Relaxed structures from a DFT study of interstitial H in amorphous In-Ga-Zn oxide (In:Ga:Zn = 5:1:6)

They can include metastable forms and reference structures, such as a clean host or a free molecule. Learned potentials proposed many of the starting structures, and made any amorphous part.

A periodic cell (Ga6HIn30O90Zn36, charge +1), relaxed in r2SCAN:
163
Lattice="12.7773 0 0 0 12.7773 0 0 0 12.7773" pbc="T T T"
In 1.936 4.684 0.061
O 1.026 6.577 0.05
O 11.705 8.413 0.147
Zn 5.094 8.656 0.055
O 7.601 0.259 0.238
O 12.503 4.022 0.231
Zn 4.261 12.04 0.303
In 1.088 8.615 0.479
Zn 8.858 11.604 0.532
O 4.334 4.105 0.802
O 7.792 6.975 0.757
O 9.007 9.752 0.767
In 8.501 5.093 0.912
Zn 5.143 2.372 1.068
O 2.613 12.622 1.311
Zn 11.718 0.082 1.449
O 10.26 1.693 1.402
O 10.542 5.524 1.605
In 10.882 9.85 1.647
O 12.632 11.009 1.636
O 6.895 2.376 1.738
In 2.046 1.918 1.832
In 11.462 3.288 1.928
O 5.58 8.771 1.918
O 5.443 12.015 1.958
Zn 6.888 0.487 2.083
O 2.03 4.216 2.167
O 2.038 9.082 2.202
O 10.04 11.888 2.183
O 0.046 1.589 2.296
In 6.463 6.939 2.413
Ga 3.823 4.749 2.477
O 4.454 6.427 2.533
Zn 3.678 8.232 2.629
O 7.479 5.017 2.725
O 3.946 1.857 2.757
Zn 6.042 10.364 2.908
Zn 1.162 10.643 3.045
In 3.696 12.391 3.241
Zn 9.767 1.143 3.317
Ga 11.248 5.98 3.303
O 12.502 7.368 3.277
Zn 7.477 3.13 3.353
H 11.898 8.125 3.439
O 12.031 4.363 3.588
O 4.169 10.368 3.636
O 8.005 0.277 3.71
O 10.447 9.296 3.659
Zn 9.025 11.264 3.749
O 9.398 3.082 3.811
Zn 1.143 4.247 3.959
O 1.64 12.302 4.122
Zn 0.194 0.981 4.202
O 3.974 4.219 4.226
O 7.503 10.103 4.193
O 7.255 7.178 4.347
Zn 8.823 8.365 4.299
Zn 8.35 5.441 4.432
O 9.969 6.515 4.471
O 1.456 2.44 4.599
Ga 4.466 2.426 4.582
O 3.252 7.634 4.677
O 4.842 0.494 4.84
O 0.637 9.873 4.825
O 11.12 0.991 4.857
O 6.335 2.725 4.939
In 1.133 7.81 5.139
O 1.437 5.672 5.281
In 4.061 9.403 5.385
In 6.973 0.726 5.463
In 11.343 9.788 5.553
In 3.557 5.678 5.713
O 9.611 11.149 5.717
In 10.118 3.132 5.758
O 8.401 4.603 6.22
O 12.075 7.957 6.231
In 1.352 11.437 6.189
Ga 2.007 2.248 6.321
Zn 10.777 6.533 6.298
O 3.82 2.508 6.37
O 5.572 5.614 6.396
In 6.856 7.209 6.447
O 8.652 8.397 6.388
In 7.678 10.314 6.395
Zn 6.593 3.873 6.51
O 3.317 10.911 6.51
Zn 4.293 12.548 6.538
O 11.308 4.652 6.566
In 10.5 0.016 6.713
O 8.516 1.469 6.651
O 5.566 8.851 6.719
Zn 0.38 5.101 6.797
O 6.425 11.94 6.788
O 12.097 11.261 6.944
O 1.618 0.591 7
O 2.22 8.249 7.122
O 10.781 2.034 7.499
O 1.09 3.371 7.459
O 3.246 5.162 7.731
Zn 8.84 5.273 8.034
O 10.21 6.661 8.183
Zn 4.505 2.338 8.273
In 4.046 8.607 8.27
O 4.362 0.379 8.377
O 6.004 3.568 8.409
Zn 5.047 5.317 8.392
O 0.649 6.062 8.543
O 7.475 6.73 8.506
O 8.07 10.101 8.476
In 12.293 2.673 8.614
Ga 1.163 7.854 8.59
In 8.901 1.781 8.745
In 8.973 8.238 8.685
Zn 5.75 11.811 8.654
Zn 12.561 10.442 8.762
O 1.593 11.056 8.808
O 9.822 12.691 8.823
In 2.177 0.327 9.045
In 2.072 4.364 9.249
O 8.905 3.816 9.261
O 4.792 6.979 9.347
O 4.616 10.304 9.3
Zn 11.709 6.452 9.398
O 12.363 8.474 9.356
O 2.989 2.394 9.556
O 0.237 1.038 9.7
O 2.476 8.38 9.838
In 9.019 11.082 10.041
O 11.271 10.792 10.133
Zn 7.079 3.71 10.188
O 0.192 3.855 10.155
Zn 6.511 6.929 10.297
O 6.828 11.829 10.369
In 11.422 0.011 10.595
O 7.58 1.806 10.556
In 2.778 10.455 10.551
O 9.396 8.919 10.67
Zn 10.157 4.129 10.788
Zn 3.321 6.96 10.793
Zn 5.886 10.147 10.783
O 10.728 2.166 10.859
O 2.955 5.049 11.037
O 10.804 5.914 10.995
Zn 11.385 9.077 11.071
O 2.634 12.558 11.098
O 6.446 5.183 11.152
Zn 3.327 1.641 11.34
O 6.601 8.518 11.409
Ga 6.584 0.522 11.471
In 0.074 2.372 11.661
O 9.64 12.375 11.655
O 1.256 10.163 11.945
O 4.396 10.384 12.107
Zn 4.92 5.359 12.237
O 4.995 1.091 12.25
O 8.992 3.748 12.324
Zn 8.33 8.428 12.339
O 12.521 0.394 12.418
In 9.153 1.676 12.365
O 4.086 7.086 12.524
O 2.039 2.516 12.554
Zn 1.269 11.938 12.746
In 11.782 6.147 12.769

A periodic cell (Ga6HIn30O90Zn36, charge +1), relaxed in HSE06:
163
Lattice="12.7773 0 0 0 12.7773 0 0 0 12.7773" pbc="T T T"
In 1.907 4.685 0.041
Zn 5.096 8.657 0.043
O 1.023 6.592 0.081
O 11.714 8.441 0.125
O 12.517 4.027 0.154
O 7.637 0.273 0.258
Zn 4.32 12.029 0.333
In 1.082 8.637 0.462
Zn 8.883 11.591 0.507
O 7.79 6.973 0.746
O 9.033 9.741 0.748
O 4.357 4.074 0.809
In 8.556 5.129 0.906
Zn 5.179 2.349 1.075
O 2.657 12.612 1.3
Zn 11.732 0.062 1.463
O 10.275 1.742 1.484
O 10.579 5.563 1.58
O 12.635 10.984 1.643
In 10.883 9.85 1.653
In 2.089 1.897 1.774
O 6.918 2.349 1.765
In 11.586 3.277 1.864
O 5.574 8.753 1.915
O 5.495 12.015 1.986
Zn 6.958 0.474 2.141
O 2.023 4.196 2.12
O 10.046 11.871 2.146
O 2.073 9.07 2.157
O 0.104 1.57 2.255
In 6.469 6.932 2.393
Ga 3.807 4.728 2.462
O 4.479 6.387 2.518
Zn 3.679 8.182 2.618
O 7.525 5.028 2.7
O 3.943 1.849 2.755
Zn 6.06 10.334 2.923
Zn 1.194 10.607 3.024
In 3.74 12.383 3.245
Ga 11.272 5.975 3.288
O 12.514 7.367 3.284
Zn 9.831 1.22 3.425
Zn 7.459 3.16 3.361
H 11.907 8.116 3.442
O 12.057 4.357 3.528
O 10.468 9.293 3.659
O 4.208 10.368 3.665
O 8.06 0.319 3.807
Zn 9.093 11.321 3.785
O 9.33 3.071 4.009
Zn 1.166 4.218 3.952
O 1.707 12.255 4.101
Zn 0.25 0.923 4.155
O 3.866 4.209 4.218
O 7.556 10.143 4.191
O 7.243 7.212 4.316
Zn 8.81 8.405 4.306
Zn 8.35 5.508 4.401
O 10.002 6.507 4.465
O 1.448 2.409 4.591
Ga 4.432 2.437 4.58
O 3.231 7.607 4.67
O 4.857 0.506 4.841
O 11.211 0.692 4.788
O 0.669 9.841 4.816
O 6.271 2.784 4.901
In 1.132 7.78 5.155
O 1.41 5.653 5.289
In 4.05 9.363 5.378
In 6.959 0.824 5.493
In 11.387 9.76 5.525
In 3.535 5.654 5.722
O 9.665 11.125 5.763
In 9.864 3.301 5.957
In 1.4 11.412 6.143
O 12.075 7.938 6.219
Ga 1.978 2.218 6.311
O 8.317 4.853 6.273
Zn 10.733 6.55 6.322
O 3.784 2.478 6.364
O 5.536 5.591 6.399
In 6.84 7.161 6.431
O 8.593 8.399 6.388
In 7.704 10.344 6.376
O 3.342 10.889 6.494
Zn 4.316 12.53 6.524
Zn 6.659 3.78 6.593
O 11.251 4.658 6.686
O 5.533 8.797 6.706
In 10.704 12.7 6.715
O 8.086 2.006 6.828
Zn 0.352 5.094 6.806
O 6.501 11.998 6.786
O 12.181 11.183 6.943
O 1.575 0.56 6.981
O 2.235 8.227 7.136
O 10.697 1.962 7.391
O 1.03 3.333 7.425
O 3.188 5.111 7.72
Zn 8.801 5.346 8.158
O 10.176 6.738 8.205
Zn 4.468 2.333 8.265
In 4.059 8.6 8.278
O 4.352 0.369 8.358
Zn 4.99 5.309 8.366
In 12.217 2.629 8.521
O 5.942 3.584 8.476
O 7.438 6.778 8.535
O 8.033 10.136 8.459
O 0.634 6.059 8.551
Ga 1.194 7.83 8.613
Zn 5.76 11.823 8.648
In 8.908 8.281 8.674
O 9.764 12.693 8.724
In 8.838 1.765 8.775
Zn 12.621 10.419 8.789
O 1.639 11.049 8.825
In 2.151 0.318 9.023
In 2.007 4.328 9.229
O 8.932 3.815 9.278
O 4.765 6.957 9.341
O 4.636 10.297 9.289
Zn 11.688 6.489 9.386
O 12.404 8.476 9.379
O 2.937 2.368 9.539
O 0.169 1.009 9.623
O 2.499 8.38 9.847
In 9.02 11.108 9.994
O 0.106 3.797 10.066
O 11.266 10.822 10.086
Zn 7.06 3.713 10.191
Zn 6.47 6.919 10.314
O 6.839 11.849 10.372
In 2.809 10.461 10.547
In 11.416 0.007 10.625
O 7.591 1.82 10.585
O 9.379 8.964 10.636
Zn 10.179 4.114 10.811
Zn 3.317 6.922 10.788
Zn 5.902 10.161 10.773
O 10.719 2.13 10.908
O 2.856 5.039 11.009
O 10.822 5.914 10.999
Zn 11.355 9.101 11.047
O 2.613 12.566 11.066
O 6.469 5.184 11.191
Zn 3.34 1.619 11.323
O 6.598 8.526 11.402
Ga 6.619 0.526 11.492
In 0.086 2.36 11.594
O 9.618 12.377 11.616
O 1.296 10.173 11.941
O 4.418 10.397 12.097
O 5.014 1.077 12.246
Zn 4.966 5.363 12.303
Zn 8.322 8.442 12.327
O 12.53 0.399 12.409
In 9.178 1.688 12.428
O 9.03 3.745 12.365
O 2.029 2.508 12.516
O 4.106 7.07 12.507
Zn 1.309 11.96 12.71
In 11.792 6.19 12.752

A periodic cell (Ga6HIn30O90Zn36, charge -1), relaxed in r2SCAN:
163
Lattice="12.7773 0 0 0 12.7773 0 0 0 12.7773" pbc="T T T"
O 12.531 4.001 0.115
In 1.985 4.59 0.066
O 1.11 6.492 0.074
Zn 5.095 8.713 0.09
O 11.812 8.309 0.191
O 7.701 0.2 0.297
Zn 4.251 12.034 0.331
In 8.43 5.216 0.62
In 1.147 8.484 0.588
O 9.583 9.798 0.561
Zn 9.141 11.673 0.611
O 4.239 4.113 0.77
O 7.967 7.194 0.844
Zn 5.055 2.38 1.092
O 10.172 1.843 1.412
O 10.525 5.571 1.434
O 2.612 12.573 1.406
O 6.84 2.381 1.639
Zn 11.811 12.731 1.597
In 11.401 3.426 1.814
O 12.667 10.864 1.806
In 1.997 1.875 1.877
O 5.592 8.786 1.956
In 11.134 9.45 1.992
O 5.416 11.987 1.995
Zn 6.855 0.489 2.076
O 2.018 4.181 2.185
O 12.756 1.637 2.276
O 10.093 12.018 2.292
O 4.537 6.346 2.376
In 6.54 6.954 2.415
O 1.999 8.78 2.436
Ga 3.807 4.704 2.534
O 7.478 5.033 2.493
Zn 3.824 8.198 2.716
O 3.909 1.902 2.751
O 12.292 7.667 2.852
Zn 5.949 10.369 3.039
Ga 11.213 6.195 3.079
Zn 1.284 10.598 3.111
Zn 9.741 1.214 3.221
Zn 7.39 3.162 3.258
In 3.714 12.387 3.308
O 12.016 4.567 3.432
O 7.976 0.471 3.666
O 4.07 10.325 3.778
O 9.239 3.406 3.931
Zn 1.061 4.204 3.93
O 10.293 9.64 3.942
Zn 9.046 11.395 3.88
O 1.54 12.36 4.119
Zn 0.06 1.06 4.19
O 7.474 10.168 4.184
O 3.948 4.218 4.293
Zn 8.492 5.341 4.262
O 9.939 6.66 4.299
O 7.274 7.168 4.318
In 1.13 7.619 4.312
Zn 8.739 8.462 4.371
O 1.401 2.423 4.591
Ga 4.51 2.425 4.606
O 3.294 7.543 4.579
O 4.903 0.525 4.768
O 11.007 1.208 4.765
O 6.333 2.775 4.914
O 0.951 9.721 4.893
O 1.44 5.637 5.184
In 11.684 9.417 5.478
In 7.223 0.781 5.583
In 3.729 9.347 5.587
In 10.179 2.949 5.749
In 3.509 5.724 5.801
O 12.293 7.511 5.837
O 8.932 11.82 5.822
Zn 10.641 6.435 6.136
In 1.275 11.589 6.125
Ga 1.947 2.271 6.318
O 8.226 5.258 6.286
O 3.768 2.309 6.389
In 6.957 7.085 6.417
O 8.605 8.556 6.416
In 7.39 10.35 6.409
Zn 6.81 3.867 6.532
O 5.505 5.621 6.496
O 3.221 11.123 6.495
Zn 4.344 12.678 6.51
O 11.178 4.579 6.554
O 5.598 8.845 6.635
O 12.012 11.132 6.611
O 8.236 2.318 6.708
Zn 0.246 5.22 6.703
O 6.273 12.095 6.806
O 1.263 0.721 7.129
O 2.775 8.084 7.146
In 10.351 12.445 7.156
O 0.963 3.433 7.356
O 10.713 1.728 7.58
O 3.253 4.929 7.755
O 10.26 6.872 8.036
Zn 8.938 5.41 8.123
Zn 4.441 2.419 8.331
O 4.3 0.426 8.43
Zn 5.03 5.244 8.414
Ga 1.421 7.872 8.395
In 4.428 8.482 8.422
O 8.639 0.046 8.484
In 12.433 2.273 8.474
O 0.726 6.118 8.454
O 7.723 10.091 8.537
O 6.035 3.557 8.588
In 8.952 8.397 8.636
O 7.539 6.832 8.673
Zn 12.495 10.468 8.712
Zn 5.755 11.927 8.706
In 8.796 2.006 8.773
O 12.559 8.588 8.785
O 1.539 11.04 8.893
O 10.886 11.489 9.026
In 2.227 0.249 9.071
In 1.881 4.361 9.21
Zn 11.781 6.786 9.25
O 4.654 10.318 9.315
O 8.957 3.972 9.363
O 4.899 6.804 9.54
O 2.861 2.375 9.567
O 2.58 8.331 9.826
O 0.301 0.872 9.87
In 8.78 11.299 9.897
O 12.744 3.685 9.999
Zn 7.122 3.848 10.337
Zn 6.642 6.914 10.441
O 6.704 11.946 10.469
O 9.409 9.205 10.583
In 2.813 10.37 10.564
Zn 10.517 4.104 10.666
O 7.566 1.956 10.793
O 10.976 6.004 10.803
Zn 3.266 6.847 10.822
Zn 5.929 10.196 10.809
In 11.553 12.502 10.79
O 10.744 1.979 10.852
O 2.798 4.996 10.973
H 12.035 10.643 11.243
O 2.678 12.484 11.157
Zn 3.303 1.61 11.332
O 6.657 8.579 11.479
Ga 6.597 0.598 11.62
In 0.056 2.281 11.628
O 6.733 5.266 11.592
O 9.638 12.297 11.565
Zn 10.962 9.511 11.699
O 4.462 10.401 12.128
O 1.575 10.072 12.203
O 4.949 1.089 12.311
In 9.185 1.755 12.333
O 9.334 3.851 12.265
Zn 8.36 8.616 12.391
O 4.109 7.143 12.498
O 12.571 0.31 12.569
O 2.009 2.422 12.572
Zn 5.075 5.52 12.551
In 11.843 6.143 12.639
Zn 1.362 11.899 12.766

A periodic cell (Ga6HIn30O90Zn36, charge -1), relaxed in HSE06:
163
Lattice="12.7773 0 0 0 12.7773 0 0 0 12.7773" pbc="T T T"
O 1.169 6.455 0.032
O 12.578 3.985 0.136
In 2.011 4.549 0.058
O 11.899 8.259 0.126
Zn 5.094 8.759 0.101
O 7.751 0.179 0.279
Zn 4.305 12.037 0.364
In 1.268 8.446 0.472
O 9.694 9.812 0.512
Zn 9.235 11.671 0.57
In 8.527 5.331 0.728
O 4.225 4.116 0.825
O 8.08 7.306 0.982
Zn 5.037 2.379 1.121
O 10.074 2.034 1.416
O 10.582 5.546 1.417
O 2.65 12.575 1.391
Zn 11.863 12.652 1.589
O 6.808 2.307 1.678
In 11.508 3.39 1.834
O 12.619 10.831 1.752
In 1.993 1.851 1.861
In 11.233 9.294 1.923
O 5.557 8.795 1.982
O 5.442 11.998 2.045
Zn 6.942 0.438 2.085
O 12.764 1.598 2.241
O 1.976 4.178 2.18
O 4.549 6.348 2.329
O 2.031 8.897 2.299
O 10.075 12.168 2.264
In 6.546 7.007 2.438
O 7.454 5.083 2.483
Ga 3.739 4.747 2.558
Zn 3.753 8.171 2.692
O 3.853 1.917 2.793
O 12.343 7.56 2.838
Zn 1.277 10.612 3.014
Ga 11.222 6.136 3.103
Zn 5.953 10.358 3.087
Zn 9.712 1.244 3.179
Zn 7.366 3.232 3.196
In 3.72 12.387 3.309
O 12.011 4.515 3.465
O 10.253 9.565 3.735
O 8.002 0.364 3.763
O 4.112 10.36 3.845
Zn 9.118 11.351 3.841
O 9.151 3.449 3.981
Zn 1.092 4.271 3.979
O 1.59 12.391 4.041
Zn 0.043 1.119 4.181
O 7.509 10.186 4.207
O 3.758 4.315 4.327
Zn 8.481 5.351 4.317
O 9.945 6.627 4.295
O 7.257 7.169 4.332
Zn 8.763 8.411 4.343
O 3.12 7.574 4.542
In 0.932 7.733 4.485
O 1.352 2.466 4.632
Ga 4.337 2.509 4.606
O 10.983 1.263 4.689
O 4.817 0.562 4.835
O 6.173 2.869 4.779
O 0.728 9.839 4.764
O 1.286 5.719 5.289
In 6.934 0.921 5.427
In 11.401 9.755 5.487
In 3.792 9.265 5.576
In 10.154 2.951 5.738
In 3.366 5.815 5.898
O 12.073 7.849 5.889
O 9.568 11.193 5.862
In 1.315 11.57 6.003
Zn 10.646 6.557 6.183
O 8.13 5.263 6.324
Ga 1.882 2.249 6.357
O 3.689 2.413 6.368
Zn 6.688 3.921 6.385
In 6.92 7.088 6.429
O 8.586 8.471 6.421
In 7.568 10.353 6.366
O 8.146 2.265 6.529
O 11.082 4.64 6.543
O 5.404 5.688 6.476
O 3.187 10.966 6.511
Zn 4.353 12.472 6.5
O 5.581 8.804 6.658
O 12.168 11.241 6.738
O 6.404 12.07 6.699
Zn 0.166 5.109 6.794
O 1.424 0.621 7.073
O 2.776 7.943 7.145
In 10.388 12.521 7.219
O 0.88 3.349 7.434
O 10.745 1.769 7.456
O 3.247 4.898 7.798
Zn 8.89 5.422 8.144
O 10.223 6.878 8.112
Zn 4.437 2.294 8.226
O 6.099 3.335 8.295
O 4.344 0.308 8.359
Zn 5.074 5.105 8.379
Ga 1.434 7.808 8.448
In 4.436 8.384 8.425
O 8.657 0.184 8.465
O 0.704 6.075 8.484
O 7.787 10.173 8.491
In 8.11 2.133 8.624
In 12.248 2.343 8.61
Zn 12.535 10.438 8.628
Zn 5.827 11.821 8.636
O 7.516 6.876 8.71
In 8.925 8.418 8.656
O 12.619 8.565 8.933
In 2.212 0.23 9.037
O 1.562 11.026 8.976
O 10.881 11.481 9.039
In 1.91 4.285 9.223
Zn 11.767 6.785 9.285
O 4.726 10.227 9.3
O 8.895 3.94 9.355
O 2.925 2.304 9.532
O 4.921 6.686 9.514
O 0.264 0.872 9.839
O 2.653 8.285 9.812
In 8.829 11.399 9.854
O 0.054 3.683 10.066
O 6.75 11.964 10.45
Zn 6.612 6.927 10.472
In 2.873 10.36 10.522
O 9.401 9.255 10.565
Zn 10.49 4.086 10.673
O 7.523 1.971 10.811
O 10.977 5.951 10.845
Zn 3.321 6.763 10.801
Zn 5.977 10.212 10.813
In 11.67 12.38 10.797
Zn 7.556 3.959 10.899
O 10.832 2.132 10.975
O 2.821 4.93 10.977
O 2.703 12.488 11.113
H 12.123 10.59 11.234
Zn 3.34 1.58 11.314
O 6.677 8.595 11.522
O 9.727 12.38 11.538
Ga 6.61 0.588 11.642
In 0.092 2.252 11.656
Zn 10.99 9.464 11.65
O 6.723 5.426 11.779
O 1.623 10.069 12.136
O 4.507 10.446 12.111
O 9.083 3.895 12.203
O 4.972 1.077 12.337
In 9.251 1.728 12.311
Zn 8.382 8.662 12.419
O 4.062 7.217 12.496
O 12.623 0.283 12.558
O 2.042 2.393 12.575
In 11.918 6.108 12.633
Zn 5.056 5.62 12.743
Zn 1.45 11.899 12.703

A periodic cell (Ga6HIn30O90Zn36, charge -1), relaxed in r2SCAN:
163
Lattice="12.7773 0 0 0 12.7773 0 0 0 12.7773" pbc="T T T"
O 11.784 8.4 0.032
In 1.788 4.562 0.12
H 2.859 8.49 0.099
Zn 4.973 8.783 0.146
O 12.427 4.011 0.161
O 7.639 0.096 0.265
Zn 4.246 12.068 0.392
In 8.21 5.07 0.574
O 7.693 7.021 0.643
In 1.076 8.803 0.601
Zn 9.083 11.542 0.645
O 4.26 3.988 0.844
O 9.22 9.668 0.964
Zn 5.106 2.298 1.152
O 10.267 1.64 1.337
Zn 11.76 0.021 1.442
O 10.401 5.642 1.4
O 2.56 12.569 1.354
O 6.926 2.329 1.608
O 12.721 10.755 1.693
In 11.16 3.44 1.819
In 1.981 1.862 1.893
In 11.044 9.518 1.95
O 5.505 8.79 1.993
O 5.385 11.959 2.033
Zn 6.865 0.422 2.054
O 1.988 4.15 2.191
O 12.745 1.583 2.291
In 6.369 6.895 2.301
O 10.181 11.91 2.282
Ga 3.776 4.702 2.501
O 4.348 6.404 2.49
O 7.442 4.988 2.559
O 1.876 8.81 2.584
O 3.906 1.787 2.781
O 12.177 7.732 2.821
Zn 3.738 8.311 2.841
Ga 11.13 6.247 3.029
Zn 5.944 10.336 3.088
Zn 9.82 1.075 3.231
Zn 7.54 3.088 3.233
Zn 1.165 10.648 3.183
O 11.956 4.622 3.346
In 3.69 12.335 3.357
O 8.014 0.347 3.61
O 9.491 3.074 3.683
O 4.07 10.283 3.842
Zn 0.958 4.227 3.898
Zn 9.027 11.326 3.872
O 10.27 9.66 3.994
Zn 0.098 1.009 4.183
O 4.014 4.15 4.234
Zn 8.341 5.476 4.245
O 7.213 7.187 4.229
O 1.574 12.347 4.163
O 9.911 6.638 4.341
In 1.09 7.694 4.335
Zn 8.711 8.472 4.345
O 7.438 10.159 4.263
Ga 4.607 2.38 4.555
O 1.35 2.465 4.572
O 5.022 0.47 4.761
O 6.451 2.694 4.849
O 3.287 7.609 4.75
O 11.063 0.999 4.9
O 0.819 9.821 4.983
O 1.495 5.668 5.094
In 7.211 0.647 5.517
In 11.588 9.456 5.558
In 10.113 3.116 5.705
In 3.609 5.671 5.702
In 3.768 9.381 5.734
O 12.318 7.573 5.899
O 8.936 11.828 5.856
O 8.548 4.687 6.055
Zn 10.754 6.397 6.117
Ga 1.989 2.289 6.257
O 3.822 2.291 6.324
O 5.668 5.503 6.296
In 6.858 7.188 6.329
In 1.298 11.552 6.251
O 8.612 8.514 6.379
O 3.286 11.217 6.45
Zn 6.875 3.689 6.524
O 11.41 4.575 6.513
In 7.474 10.337 6.493
Zn 4.393 12.751 6.519
Zn 0.448 5.288 6.698
O 8.231 1.98 6.817
O 5.592 8.861 6.766
In 10.537 12.737 6.756
O 11.949 11.107 6.858
O 6.327 12.054 6.911
O 1.298 0.752 7.052
O 1.2 3.522 7.38
O 2.691 8.328 7.372
O 10.78 1.987 7.48
O 3.425 5.131 7.75
Zn 8.965 5.271 7.933
O 10.303 6.76 8.026
Zn 4.485 2.433 8.285
Zn 5.301 5.362 8.304
O 7.542 6.589 8.263
O 4.266 0.464 8.431
In 12.433 2.638 8.43
O 6.079 3.534 8.444
O 0.809 6.124 8.499
In 4.412 8.406 8.606
O 7.938 10.031 8.565
Ga 1.455 7.872 8.66
In 8.857 8.156 8.689
Zn 12.578 10.402 8.721
O 1.566 11.1 8.721
Zn 5.633 11.892 8.727
In 8.978 1.84 8.823
O 9.762 12.683 8.824
In 2.165 0.368 9.023
Zn 11.796 6.566 9.249
O 8.964 3.897 9.279
In 2.134 4.475 9.264
O 12.571 8.496 9.264
O 4.598 10.323 9.367
O 5.16 6.788 9.533
O 2.992 2.491 9.598
O 0.219 1.032 9.69
O 11.236 10.765 10.014
In 8.973 11.044 10.03
O 0.21 3.815 10.056
Zn 7.128 3.769 10.146
O 2.643 8.278 10.068
O 6.805 11.926 10.354
In 2.729 10.434 10.546
In 11.403 12.743 10.564
O 7.631 1.852 10.685
O 9.44 8.876 10.653
O 10.679 2.088 10.77
Zn 10.286 4.132 10.765
O 10.934 5.931 10.841
Zn 5.875 10.288 10.871
Zn 11.449 9.13 11.046
O 2.619 12.581 11.05
Zn 6.258 6.943 11.106
O 2.935 5.087 11.178
Zn 3.322 1.65 11.349
Ga 6.606 0.536 11.548
In 0.021 2.352 11.59
O 6.677 4.973 11.556
Zn 2.871 7.108 11.62
O 6.683 8.777 11.592
O 9.659 12.268 11.662
O 1.104 10.282 11.857
Zn 4.777 5.019 12.093
O 4.34 10.47 12.131
O 4.979 1.066 12.282
O 12.483 0.369 12.399
In 9.152 1.628 12.351
O 4.679 6.945 12.375
Zn 8.443 8.539 12.41
O 9.353 3.714 12.454
O 1.966 2.424 12.569
Zn 1.321 12.04 12.631
In 11.8 6.218 12.675
O 1.11 6.564 12.772

A periodic cell (Ga6HIn30O90Zn36, charge -1), relaxed in HSE06:
163
Lattice="12.7773 0 0 0 12.7773 0 0 0 12.7773" pbc="T T T"
O 11.84 8.368 0.023
O 12.466 3.996 0.15
In 1.834 4.533 0.112
H 2.908 8.43 0.082
Zn 5.022 8.75 0.145
O 7.667 0.15 0.269
Zn 4.252 12.056 0.39
In 8.277 5.113 0.612
In 1.145 8.697 0.552
Zn 9.116 11.579 0.649
O 7.743 7.046 0.72
O 4.233 3.986 0.843
O 9.302 9.699 0.918
Zn 5.08 2.29 1.15
O 10.257 1.726 1.333
O 10.439 5.612 1.369
O 2.567 12.563 1.368
Zn 11.761 12.773 1.479
O 6.867 2.328 1.673
O 12.624 10.848 1.745
In 11.287 3.406 1.827
In 1.984 1.846 1.889
In 11.087 9.455 1.924
O 5.497 8.768 2.008
O 5.388 11.959 2.036
Zn 6.872 0.426 2.068
O 1.987 4.139 2.188
O 12.751 1.605 2.291
In 6.378 6.887 2.333
O 10.104 12.028 2.308
Ga 3.769 4.693 2.511
O 4.365 6.385 2.488
O 1.85 8.814 2.548
O 7.465 4.992 2.567
O 3.88 1.792 2.796
O 12.176 7.703 2.806
Zn 3.718 8.291 2.826
Ga 11.123 6.223 3.014
Zn 5.927 10.326 3.092
Zn 1.164 10.664 3.133
Zn 9.787 1.115 3.242
Zn 7.517 3.093 3.27
O 11.97 4.617 3.339
In 3.702 12.343 3.35
O 7.977 0.367 3.656
O 9.451 3.067 3.765
O 4.053 10.294 3.842
Zn 0.978 4.236 3.909
Zn 9.022 11.343 3.872
O 10.275 9.661 3.951
O 1.581 12.367 4.139
Zn 0.087 1.035 4.191
O 3.986 4.156 4.248
Zn 8.339 5.484 4.272
O 9.907 6.641 4.311
O 7.204 7.184 4.254
In 1.062 7.711 4.332
Zn 8.704 8.48 4.347
O 7.438 10.165 4.259
Ga 4.574 2.381 4.579
O 1.331 2.476 4.605
O 3.243 7.616 4.731
O 4.987 0.473 4.777
O 11.071 0.986 4.917
O 6.409 2.7 4.894
O 0.809 9.845 4.935
O 1.467 5.689 5.109
In 7.191 0.668 5.536
In 11.588 9.516 5.51
In 3.572 5.684 5.704
In 3.75 9.375 5.714
In 10.078 3.135 5.751
O 12.29 7.643 5.869
O 8.961 11.814 5.864
O 8.505 4.702 6.086
Zn 10.757 6.443 6.1
In 1.288 11.576 6.177
Ga 1.968 2.274 6.282
O 3.792 2.285 6.335
O 5.616 5.562 6.307
In 6.836 7.212 6.35
O 8.583 8.522 6.374
Zn 6.844 3.707 6.547
O 11.373 4.616 6.471
In 7.492 10.355 6.479
O 3.245 11.186 6.457
Zn 4.381 12.703 6.525
Zn 0.427 5.245 6.712
O 5.568 8.883 6.749
O 8.237 1.967 6.83
O 11.972 11.123 6.84
In 10.541 12.749 6.75
O 6.333 12.053 6.905
O 1.307 0.721 7.067
O 1.148 3.484 7.397
O 2.686 8.308 7.356
O 10.788 1.999 7.487
O 3.372 5.075 7.726
Zn 8.952 5.307 7.944
O 10.292 6.792 8.017
Zn 4.469 2.417 8.281
Zn 5.229 5.352 8.293
O 7.542 6.639 8.28
O 4.27 0.443 8.429
O 6.053 3.545 8.449
In 12.439 2.568 8.473
O 0.805 6.114 8.5
O 7.982 10.064 8.544
In 4.393 8.447 8.577
Ga 1.454 7.861 8.65
In 8.861 8.186 8.677
Zn 12.597 10.411 8.716
Zn 5.652 11.889 8.739
In 8.98 1.834 8.818
O 1.595 11.072 8.797
O 9.789 12.697 8.82
In 2.181 0.319 9.031
Zn 11.789 6.59 9.229
O 8.971 3.889 9.25
In 2.115 4.44 9.263
O 12.58 8.501 9.251
O 4.612 10.319 9.386
O 5.115 6.816 9.475
O 2.978 2.458 9.591
O 0.235 0.987 9.712
O 11.264 10.78 10.027
In 9.006 11.056 10.018
O 0.225 3.769 10.063
O 2.635 8.28 10.052
Zn 7.152 3.77 10.15
O 6.819 11.918 10.372
O 9.45 8.892 10.634
In 2.74 10.415 10.581
In 11.409 12.743 10.593
O 7.645 1.841 10.656
Zn 10.276 4.141 10.744
O 10.708 2.091 10.788
O 10.971 5.922 10.834
Zn 5.888 10.28 10.886
Zn 6.247 6.938 11.024
Zn 11.451 9.125 11.043
O 2.631 12.56 11.068
O 2.951 5.045 11.158
Zn 3.326 1.625 11.342
Ga 6.633 0.541 11.549
O 6.681 5.007 11.52
Zn 2.925 7.057 11.537
In 0.039 2.334 11.601
O 6.704 8.752 11.577
O 9.653 12.285 11.646
O 1.15 10.255 11.923
Zn 4.818 5.01 12.116
O 4.359 10.445 12.145
O 4.997 1.059 12.274
In 9.171 1.658 12.343
O 4.702 6.933 12.338
O 12.482 0.372 12.419
O 9.247 3.739 12.361
Zn 8.45 8.549 12.421
O 1.976 2.402 12.579
Zn 1.318 12.034 12.64
In 11.837 6.185 12.654
O 1.133 6.514 12.754
